Relaxed structures: Fm-3m Yb(100) on I-43d Y2C3(100)

5 cells of Yb(100) on 1 of Y2C3(100), with [031] along [001]; the film is strained by −2.8% and −2.8% in the plane and +4.0% along its normal. The learned potential PET-MAD placed the film on the substrate, for up to three pairs of terminations. DFT then relaxed up to 6 Å on each side of the interface, with the rest of the substrate held and the rest of the film rigid, and the same atoms of each slab alone.

The interface (C36Y24Yb25), relaxed in r2SCAN+rVV10:
85
Lattice="8.2206 0 0 0 8.2206 0 0 0 40.32" pbc="T T F"
C 2.159 0.072 7.456
Y 8.058 7.52 7.613
Y 4.555 0.436 7.859
C 2.156 8.152 8.774
Y 1.766 2.403 8.904
C 4.272 2.475 9.021
C 3.942 3.758 9.033
C 0.419 4.337 8.986
Y 2.536 5.712 8.957
C 8.18 5.581 9.066
C 6.692 0.073 9.232
Y 6.683 2.548 9.696
Y 5.734 5.907 9.767
C 6.064 0.139 10.459
Y 0.422 7.828 10.847
Y 3.635 0.373 10.945
C 0.393 2.1 11.157
C 3.739 6.123 11.192
C 1.728 1.899 11.257
C 2.384 6.237 11.286
C 6.184 4.112 11.556
Y 3.739 3.706 11.681
Y 0.423 4.541 11.671
Y 6.564 1.68 12.868
C 6.16 4.125 12.914
Y 5.752 6.553 12.936
C 4.11 0.361 13.293
C 4.11 1.694 13.293
C 0 6.527 13.293
C 0 7.86 13.293
Y 1.642 1.642 13.705
C 2.055 4.11 13.654
Y 2.468 6.578 13.705
Y 4.501 3.738 14.935
Y 7.832 4.5 14.933
C 2.055 4.127 15.013
C 6.51 1.946 15.335
C 7.84 2.073 15.396
C 4.486 6.165 15.41
C 5.822 6.281 15.36
C 2.055 0.027 15.671
Y 4.521 0.431 15.725
Y 7.806 7.807 15.728
Y 2.483 5.824 16.949
C 2.049 0.006 17.021
Y 1.619 2.409 16.953
C 4.405 3.777 17.494
C 7.929 4.454 17.492
C 4.035 2.503 17.617
C 0.068 5.73 17.619
C 6.162 0.008 17.797
Y 6.614 2.44 17.781
Y 5.711 5.792 17.788
Y 3.735 0.411 18.852
Y 0.373 7.822 18.854
C 6.163 0.006 19.157
C 0.385 2.122 19.223
C 3.712 6.109 19.234
C 1.584 1.861 19.748
C 2.51 6.381 19.741
Yb 3.714 3.64 20.002
Yb 0.396 4.589 19.998
Yb 6.86 1.534 21.003
Yb 5.471 6.703 21.006
Yb 2.061 0.015 21.49
Yb 6.17 4.12 23.394
Yb 1.204 2.589 23.474
Yb 2.915 5.653 23.478
Yb 4.534 0.894 23.58
Yb 7.807 7.349 23.577
Yb 2.061 0.011 26.072
Yb 6.993 1.655 26.072
Yb 3.705 3.299 26.072
Yb 0.416 4.943 26.072
Yb 5.349 6.588 26.072
Yb 4.527 0.836 28.999
Yb 1.239 2.48 28.999
Yb 6.171 4.124 28.999
Yb 2.883 5.768 28.999
Yb 7.815 7.412 28.999
Yb 2.062 0.017 31.881
Yb 6.995 1.661 31.881
Yb 3.707 3.305 31.881
Yb 0.418 4.949 31.881
Yb 5.351 6.594 31.881

The strained slab of Fm-3m Yb(100) alone (Yb25), relaxed in r2SCAN+rVV10:
25
Lattice="8.2206 0 0 0 8.2206 0 0 0 25.6" pbc="T T F"
Yb 2.074 0.002 7.633
Yb 7.006 1.646 7.633
Yb 3.718 3.29 7.633
Yb 0.429 4.934 7.633
Yb 5.362 6.578 7.633
Yb 4.539 0.824 10.2
Yb 1.251 2.468 10.2
Yb 6.184 4.112 10.2
Yb 2.895 5.756 10.2
Yb 7.828 7.4 10.2
Yb 2.074 0.002 12.823
Yb 7.006 1.646 12.823
Yb 3.718 3.29 12.823
Yb 0.43 4.934 12.823
Yb 5.362 6.578 12.823
Yb 4.54 0.826 15.751
Yb 1.252 2.47 15.751
Yb 6.184 4.114 15.751
Yb 2.896 5.758 15.751
Yb 7.828 7.403 15.751
Yb 2.075 0.008 18.633
Yb 7.008 1.652 18.633
Yb 3.72 3.296 18.633
Yb 0.431 4.94 18.633
Yb 5.364 6.584 18.633

The interface (C36Y24Yb25), relaxed in r2SCAN+rVV10:
85
Lattice="8.2206 0 0 0 8.2206 0 0 0 40.32" pbc="T T F"
C 6.604 1.637 7.228
C 7.754 2.011 7.6
C 2.134 8.033 7.652
Y 4.481 0.628 7.825
Y 7.898 7.802 7.901
C 1.969 0.031 8.939
Y 1.537 2.527 9
Y 2.501 5.798 9.089
C 3.807 3.763 9.178
C 0.306 4.609 9.231
C 8.166 5.856 9.445
C 4.079 2.503 9.491
C 5.821 8.176 9.591
Y 6.561 2.359 9.845
Y 5.7 5.741 9.929
C 6.178 8.147 10.913
Y 3.692 0.452 11.02
Y 0.46 7.822 11.077
C 0.32 2.101 11.229
C 3.724 6.129 11.326
C 1.655 2.048 11.439
C 2.398 6.357 11.441
Y 3.68 3.676 11.844
C 6.151 4.168 11.762
Y 0.388 4.523 11.839
Y 6.578 1.642 13.057
C 6.165 4.11 13.109
Y 5.753 6.578 13.057
C 4.11 0.361 13.47
C 4.11 1.694 13.47
C 0 6.527 13.47
C 0 7.86 13.47
C 2.055 4.11 13.831
Y 1.642 1.642 13.883
Y 2.468 6.578 13.883
Y 4.486 3.723 15.133
Y 7.846 4.493 15.098
C 2.063 4.135 15.196
C 6.523 1.899 15.515
C 7.849 2.074 15.474
C 5.845 6.344 15.503
C 4.513 6.144 15.58
Y 4.525 0.412 15.902
Y 7.799 7.814 15.892
C 2.058 8.165 15.868
Y 1.628 2.407 17.137
Y 2.494 5.804 17.07
C 2.045 0.002 17.226
C 7.892 4.432 17.644
C 4.346 3.848 17.735
C 4.037 2.532 17.775
Y 6.579 2.433 17.922
C 0.115 5.668 17.916
Y 5.766 5.786 17.874
C 6.203 8.213 17.998
Y 3.749 0.483 19.012
Y 0.355 7.816 19.04
C 0.322 2.106 19.365
C 6.123 8.198 19.358
C 1.574 2.033 19.845
Yb 3.699 3.541 20.208
Yb 0.276 4.474 20.212
Yb 6.785 1.585 21.189
Yb 5.461 6.797 21.254
Yb 2.033 0.534 21.754
Yb 2.8 5.799 23.499
Yb 6.075 4.238 23.57
Yb 7.783 7.481 23.745
Yb 4.508 1.016 23.812
Yb 1.069 2.773 23.811
Yb 1.985 0.161 26.26
Yb 6.918 1.805 26.26
Yb 3.629 3.449 26.26
Yb 0.341 5.093 26.26
Yb 5.274 6.737 26.26
Yb 4.452 0.985 29.187
Yb 1.163 2.63 29.187
Yb 6.096 4.274 29.187
Yb 2.808 5.918 29.187
Yb 7.74 7.562 29.187
Yb 1.987 0.167 32.069
Yb 6.919 1.811 32.069
Yb 3.631 3.455 32.069
Yb 0.343 5.099 32.069
Yb 5.275 6.743 32.069

The interface (C36Y24Yb25), relaxed in r2SCAN+rVV10:
85
Lattice="8.2206 0 0 0 8.2206 0 0 0 40.32" pbc="T T F"
C 6.581 1.657 7.26
C 5.761 6.549 7.268
C 7.739 2.022 7.603
C 4.598 6.191 7.607
C 2.058 8.212 7.646
Y 4.532 0.466 7.821
Y 7.81 7.745 7.818
C 2.07 0.006 8.943
Y 1.525 2.493 8.985
Y 2.592 5.739 8.994
C 3.798 3.622 9.221
C 0.327 4.603 9.226
C 4.071 2.39 9.571
C 0.041 5.832 9.579
C 6.172 8.219 9.745
Y 6.571 2.431 9.851
Y 5.764 5.786 9.857
C 6.162 0 11.088
Y 3.689 0.425 11.061
Y 0.424 7.795 11.063
C 0.328 2.084 11.194
C 3.777 6.13 11.222
C 1.649 2.013 11.453
C 2.455 6.271 11.452
C 6.17 4.107 11.795
Y 3.683 3.689 11.863
Y 0.426 4.521 11.861
Y 6.578 1.642 13.086
C 6.165 4.11 13.138
Y 5.753 6.578 13.086
C 4.11 0.361 13.499
C 4.11 1.694 13.499
C 0 6.527 13.499
C 0 7.86 13.499
Y 1.656 1.669 13.906
C 2.057 4.114 13.901
Y 2.449 6.561 13.908
Y 4.493 3.71 15.169
Y 7.846 4.504 15.163
C 2.058 4.093 15.269
C 6.499 1.94 15.525
C 5.831 6.294 15.525
C 7.835 2.08 15.575
C 4.499 6.132 15.586
Y 4.53 0.394 15.898
Y 7.809 7.826 15.895
C 2.054 8.183 15.91
Y 1.638 2.429 17.136
Y 2.479 5.797 17.13
C 2.052 0.002 17.269
C 4.427 3.831 17.802
C 7.894 4.387 17.801
C 6.127 8.219 17.83
Y 6.576 2.404 17.938
C 4.024 2.545 17.909
C 0.089 5.67 17.9
Y 5.752 5.809 17.941
Y 3.754 0.462 19.045
Y 0.368 7.754 19.046
C 6.178 8.212 19.171
Yb 4.21 3.548 20.371
Yb 8.135 4.67 20.369
Yb 6.174 0.024 21.423
Yb 1.291 1.683 21.386
Yb 2.856 6.541 21.378
Yb 6.983 2.589 23.537
Yb 5.385 5.638 23.524
Yb 3.741 0.886 23.613
Yb 2.073 4.113 23.619
Yb 0.393 7.333 23.602
Yb 6.182 0.001 26.119
Yb 1.249 1.645 26.119
Yb 4.537 3.289 26.119
Yb 7.826 4.933 26.119
Yb 2.893 6.577 26.119
Yb 3.716 0.821 29.047
Yb 7.004 2.465 29.047
Yb 2.071 4.109 29.047
Yb 5.36 5.753 29.047
Yb 0.427 7.397 29.047
Yb 1.251 1.639 31.928
Yb 4.539 3.283 31.928
Yb 7.827 4.927 31.928
Yb 2.895 6.571 31.928
Yb 6.183 8.215 31.928
